Relaxed structures: F-43m GaP(110) on P43212 ZnP2(001)

6 cells of GaP(110) on 5 of ZnP2(001), with [1-10] along [120]; the film is strained by +3.6% and −2.3% in the plane and −0.8% along its normal. The learned potential PET-MAD placed the film on the substrate, for up to three pairs of terminations. DFT then relaxed up to 6 Å on each side of the interface, with the rest of the substrate held and the rest of the film rigid, and the same atoms of each slab alone.

The interface (60 Ga, 140 P and 40 Zn atoms), relaxed in r2SCAN+rVV10:
240
Lattice="5.0366 10.0732 0 -10.0732 5.0366 0 0 0 50.4" pbc="T T F"
P -1.407 1.012 7.279
P -6.443 6.048 7.279
P -1.407 6.048 7.279
P -6.443 11.085 7.279
P -1.407 11.085 7.279
Zn -8.041 4.403 7.686
Zn -3.005 4.403 7.686
Zn 2.032 4.403 7.686
Zn -3.005 9.44 7.686
Zn 2.032 9.44 7.686
P -2.405 2.392 8.628
P -7.441 7.429 8.628
P -2.405 7.429 8.628
P 2.632 7.429 8.628
P -2.405 12.465 8.628
P -10.039 5.072 8.674
P -5.003 5.072 8.674
P 0.034 5.072 8.674
P -5.003 10.109 8.674
P 0.034 10.109 8.674
P -9.102 6.626 9.871
P -4.066 6.626 9.871
P 0.971 6.626 9.871
P -4.066 11.663 9.871
P 0.971 11.663 9.871
Zn -5.735 3.268 10.018
Zn -0.698 3.268 10.018
Zn -5.735 8.305 10.018
Zn -0.698 8.305 10.018
Zn -5.735 13.341 10.018
Zn -8.33 5.718 11.871
Zn -3.293 5.718 11.871
Zn 1.743 5.718 11.871
Zn -3.293 10.755 11.871
Zn 1.743 10.755 11.871
P -6.642 4.037 12.025
P -1.606 4.037 12.025
P -6.642 9.074 12.025
P -1.606 9.074 12.025
P 3.431 9.074 12.025
P -5.078 4.94 13.219
P -0.042 4.94 13.219
P -5.078 9.977 13.219
P -0.042 9.977 13.219
P -5.078 15.014 13.219
P -2.477 2.422 13.254
P -7.513 7.459 13.254
P -2.477 7.459 13.254
P 2.56 7.459 13.254
P -2.477 12.495 13.254
P -0.913 1.519 14.447
P -5.949 6.556 14.447
P -0.913 6.556 14.447
P -5.949 11.592 14.447
P -0.913 11.592 14.447
Zn -4.262 3.2 14.601
Zn 0.775 3.2 14.601
Zn -4.262 8.236 14.601
Zn 0.775 8.236 14.601
Zn -4.262 13.273 14.601
Zn -6.873 5.811 16.462
Zn -1.837 5.811 16.462
Zn -6.873 10.848 16.462
Zn -1.837 10.848 16.462
Zn 3.2 10.848 16.462
P -3.518 4.124 16.616
P 1.519 4.124 16.616
P -3.518 9.16 16.616
P 1.519 9.161 16.616
P -3.518 14.197 16.616
P -2.615 2.56 17.811
P -5.133 4.995 17.845
P -0.096 4.995 17.845
P -7.651 7.597 17.811
P -2.615 7.597 17.811
P 2.422 7.597 17.811
P -5.133 10.032 17.845
P -0.096 10.032 17.845
P 4.94 10.032 17.845
P -2.615 12.633 17.811
P -6.015 3.402 19.014
P -1.001 3.423 19.032
P -6.011 8.457 19.028
P -1.004 8.47 19.065
P 4.026 8.482 19.077
Zn 0.669 1.756 19.154
Zn -4.337 6.767 19.194
Zn 0.697 6.788 19.202
Zn -4.363 11.817 19.211
Zn 0.708 11.801 19.215
Zn -6.824 4.332 20.953
Zn -6.694 9.404 21.029
Zn -1.707 4.296 21.073
P -8.459 6.024 21.11
Zn -1.754 9.424 21.087
Zn 3.29 9.414 21.14
P -3.397 6.007 21.2
P 1.725 6.102 21.195
P -3.45 11.094 21.269
P 1.6 11.094 21.266
P -4.929 4.917 22.261
P 0.238 4.947 22.272
P -7.481 7.581 22.298
P 0.059 0.227 22.421
P -2.58 12.777 22.416
P -2.543 2.619 22.523
P -2.595 7.623 22.498
P -5.012 10.21 22.481
P -0.034 10.286 22.462
P 2.473 7.706 22.576
Zn -0.675 6.71 23.434
P 1.29 3.591 23.625
Zn -5.827 6.563 23.569
P -4.297 8.412 23.624
P 0.707 8.546 23.555
P -4.115 13.755 23.644
Zn -0.555 2.082 23.729
P -4.026 3.577 23.77
Zn -5.81 11.992 23.922
Zn -0.852 12.05 23.895
P -5.968 5.488 25.717
P 1.057 6.155 25.75
Ga -7.939 4.167 25.769
P 2.891 9.577 25.815
Ga -4.66 11.227 25.845
P -2.32 11.968 25.824
P -4.22 8.869 25.851
P -0.858 2.791 25.97
Ga 0.877 8.474 25.988
Ga -0.877 5.072 26.299
Ga -6.169 7.666 26.341
Ga -2.737 1.606 26.426
Ga -4.622 4.828 27.633
P -9.11 4.915 27.734
P -2.499 5.843 27.742
Ga -2.772 8.166 27.682
P -0.678 9.194 27.676
Ga 0.482 2.162 27.794
Ga 2.152 5.701 27.795
Ga 3.875 8.995 27.838
Ga -1.266 11.466 27.799
P -4.255 2.511 27.853
P -7.597 8.42 27.918
P -5.787 11.715 27.866
P -5.788 5.408 29.648
P -4.09 8.762 29.62
Ga -2.886 1.868 29.719
P -0.77 2.884 29.688
Ga -7.895 4.36 29.675
Ga -1.21 5.205 29.693
P 0.888 6.273 29.702
Ga -6.209 7.717 29.721
Ga 0.467 8.579 29.671
P 2.579 9.626 29.708
Ga -4.558 11.07 29.724
P -2.462 12.112 29.716
Ga 0.475 2.271 31.597
P -4.133 2.477 31.597
Ga -4.562 4.79 31.597
P -9.17 4.996 31.597
Ga 2.154 5.629 31.597
P -2.454 5.835 31.597
Ga -2.883 8.147 31.597
P -7.491 8.353 31.597
Ga 3.833 8.987 31.597
P -0.775 9.193 31.597
Ga -1.204 11.505 31.597
P -5.812 11.711 31.597
Ga -2.883 1.851 33.502
P -0.775 2.897 33.503
Ga -7.919 4.37 33.502
Ga -1.204 5.209 33.502
P -5.812 5.415 33.503
P 0.903 6.255 33.503
Ga -6.24 7.728 33.502
Ga 0.475 8.567 33.502
P -4.133 8.773 33.503
P 2.582 9.613 33.503
Ga -4.562 11.085 33.502
P -2.454 12.131 33.503
Ga 0.475 2.271 35.408
P -4.133 2.477 35.409
Ga -4.562 4.79 35.408
P -9.17 4.996 35.409
Ga 2.154 5.629 35.408
P -2.454 5.835 35.409
Ga -2.883 8.147 35.408
P -7.491 8.353 35.409
Ga 3.833 8.987 35.408
P -0.775 9.193 35.409
Ga -1.204 11.505 35.408
P -5.812 11.711 35.409
Ga -2.883 1.851 37.314
P -0.775 2.897 37.315
Ga -7.919 4.37 37.314
Ga -1.204 5.209 37.314
P -5.812 5.415 37.315
P 0.903 6.255 37.315
Ga -6.24 7.728 37.314
Ga 0.475 8.567 37.314
P -4.133 8.773 37.315
P 2.582 9.613 37.315
Ga -4.562 11.085 37.314
P -2.454 12.131 37.315
Ga 0.487 2.267 39.196
P -4.112 2.468 39.232
Ga -4.55 4.785 39.196
P -9.149 4.986 39.232
Ga 2.166 5.625 39.196
P -2.433 5.825 39.232
Ga -2.871 8.143 39.196
P -7.47 8.344 39.232
Ga 3.844 8.983 39.196
P -0.755 9.183 39.232
Ga -1.192 11.501 39.196
P -5.791 11.701 39.232
P -0.779 2.899 41.112
P -5.815 5.418 41.112
P 0.9 6.257 41.112
P -4.137 8.775 41.112
P 2.579 9.615 41.112
P -2.458 12.133 41.112
Ga -2.882 1.853 41.193
Ga -7.919 4.371 41.193
Ga -1.204 5.211 41.193
Ga -6.24 7.729 41.193
Ga 0.475 8.568 41.193
Ga -4.561 11.087 41.193
Ga 0.82 2.097 42.597
Ga -4.217 4.615 42.597
Ga 2.498 5.455 42.597
Ga -2.538 7.973 42.597
Ga 4.177 8.813 42.597
Ga -0.859 11.331 42.597
P -4.007 2.413 43.209
P -9.044 4.931 43.209
P -2.328 5.77 43.209
P -7.365 8.289 43.209
P -0.65 9.128 43.209
P -5.686 11.646 43.209

The strained slab of F-43m GaP(110) alone (60 Ga and 60 P atoms), relaxed in r2SCAN+rVV10:
120
Lattice="5.0366 10.0732 0 -10.0732 5.0366 0 0 0 30.72" pbc="T T F"
P -0.583 2.877 6.608
P -5.618 5.396 6.608
P 1.096 6.235 6.607
P -3.94 8.753 6.608
P 2.776 9.592 6.608
P -2.261 12.111 6.606
Ga -2.468 1.72 7.22
Ga -7.504 4.24 7.22
Ga -0.788 5.079 7.22
Ga -5.825 7.597 7.22
Ga 0.891 8.438 7.22
Ga -4.146 10.955 7.22
Ga 0.548 2.315 8.622
Ga -4.487 4.833 8.621
Ga 2.227 5.673 8.621
Ga -2.809 8.191 8.622
Ga 3.906 9.03 8.622
Ga -1.131 11.548 8.621
P -4.065 2.521 8.704
P -9.1 5.04 8.704
P -2.384 5.879 8.703
P -7.422 8.398 8.704
P -0.706 9.237 8.704
P -5.743 11.755 8.704
Ga -2.797 1.889 10.619
P -0.682 2.929 10.585
Ga -7.833 4.407 10.62
Ga -1.118 5.247 10.619
P -5.717 5.447 10.584
P 0.998 6.286 10.584
Ga -6.155 7.764 10.62
Ga 0.561 8.604 10.619
P -4.04 8.805 10.584
P 2.677 9.644 10.584
Ga -4.476 11.122 10.619
P -2.36 12.162 10.584
Ga 0.547 2.311 12.501
P -4.061 2.517 12.501
Ga -4.489 4.829 12.501
P -9.098 5.035 12.501
Ga 2.226 5.669 12.501
P -2.382 5.875 12.501
Ga -2.811 8.187 12.501
P -7.419 8.393 12.501
Ga 3.905 9.026 12.501
P -0.703 9.232 12.501
Ga -1.132 11.545 12.501
P -5.74 11.751 12.501
Ga -2.811 1.891 14.407
P -0.703 2.937 14.407
Ga -7.847 4.409 14.407
Ga -1.132 5.249 14.407
P -5.74 5.455 14.407
P 0.976 6.294 14.407
Ga -6.168 7.767 14.407
Ga 0.547 8.607 14.407
P -4.061 8.813 14.407
P 2.655 9.652 14.407
Ga -4.489 11.125 14.407
P -2.382 12.171 14.407
Ga 0.547 2.311 16.313
P -4.061 2.517 16.313
Ga -4.489 4.829 16.313
P -9.098 5.035 16.313
Ga 2.226 5.669 16.313
P -2.382 5.875 16.313
Ga -2.811 8.187 16.313
P -7.419 8.393 16.313
Ga 3.905 9.026 16.313
P -0.703 9.232 16.313
Ga -1.132 11.545 16.313
P -5.74 11.751 16.313
Ga -2.811 1.891 18.219
P -0.703 2.937 18.219
Ga -7.847 4.409 18.219
Ga -1.132 5.249 18.219
P -5.74 5.455 18.219
P 0.976 6.294 18.219
Ga -6.168 7.767 18.219
Ga 0.547 8.607 18.219
P -4.061 8.813 18.219
P 2.655 9.652 18.219
Ga -4.489 11.125 18.219
P -2.382 12.171 18.219
Ga 0.559 2.307 20.101
P -4.04 2.507 20.136
Ga -4.478 4.825 20.101
P -9.077 5.026 20.136
Ga 2.238 5.665 20.101
P -2.361 5.865 20.136
Ga -2.799 8.183 20.101
P -7.398 8.383 20.136
Ga 3.917 9.022 20.101
P -0.682 9.223 20.136
Ga -1.12 11.541 20.101
P -5.719 11.741 20.136
P -0.707 2.939 22.017
P -5.743 5.457 22.017
P 0.972 6.297 22.017
P -4.064 8.815 22.017
P 2.651 9.654 22.017
P -2.385 12.173 22.017
Ga -2.81 1.893 22.097
Ga -7.847 4.411 22.097
Ga -1.131 5.25 22.097
Ga -6.168 7.769 22.097
Ga 0.547 8.608 22.097
Ga -4.489 11.126 22.097
Ga 0.892 2.137 23.502
Ga -4.145 4.655 23.502
Ga 2.571 5.494 23.502
Ga -2.466 8.013 23.502
Ga 4.25 8.852 23.502
Ga -0.787 11.37 23.502
P -3.935 2.452 24.114
P -8.972 4.97 24.114
P -2.256 5.81 24.114
P -7.293 8.328 24.114
P -0.577 9.168 24.114
P -5.614 11.686 24.114
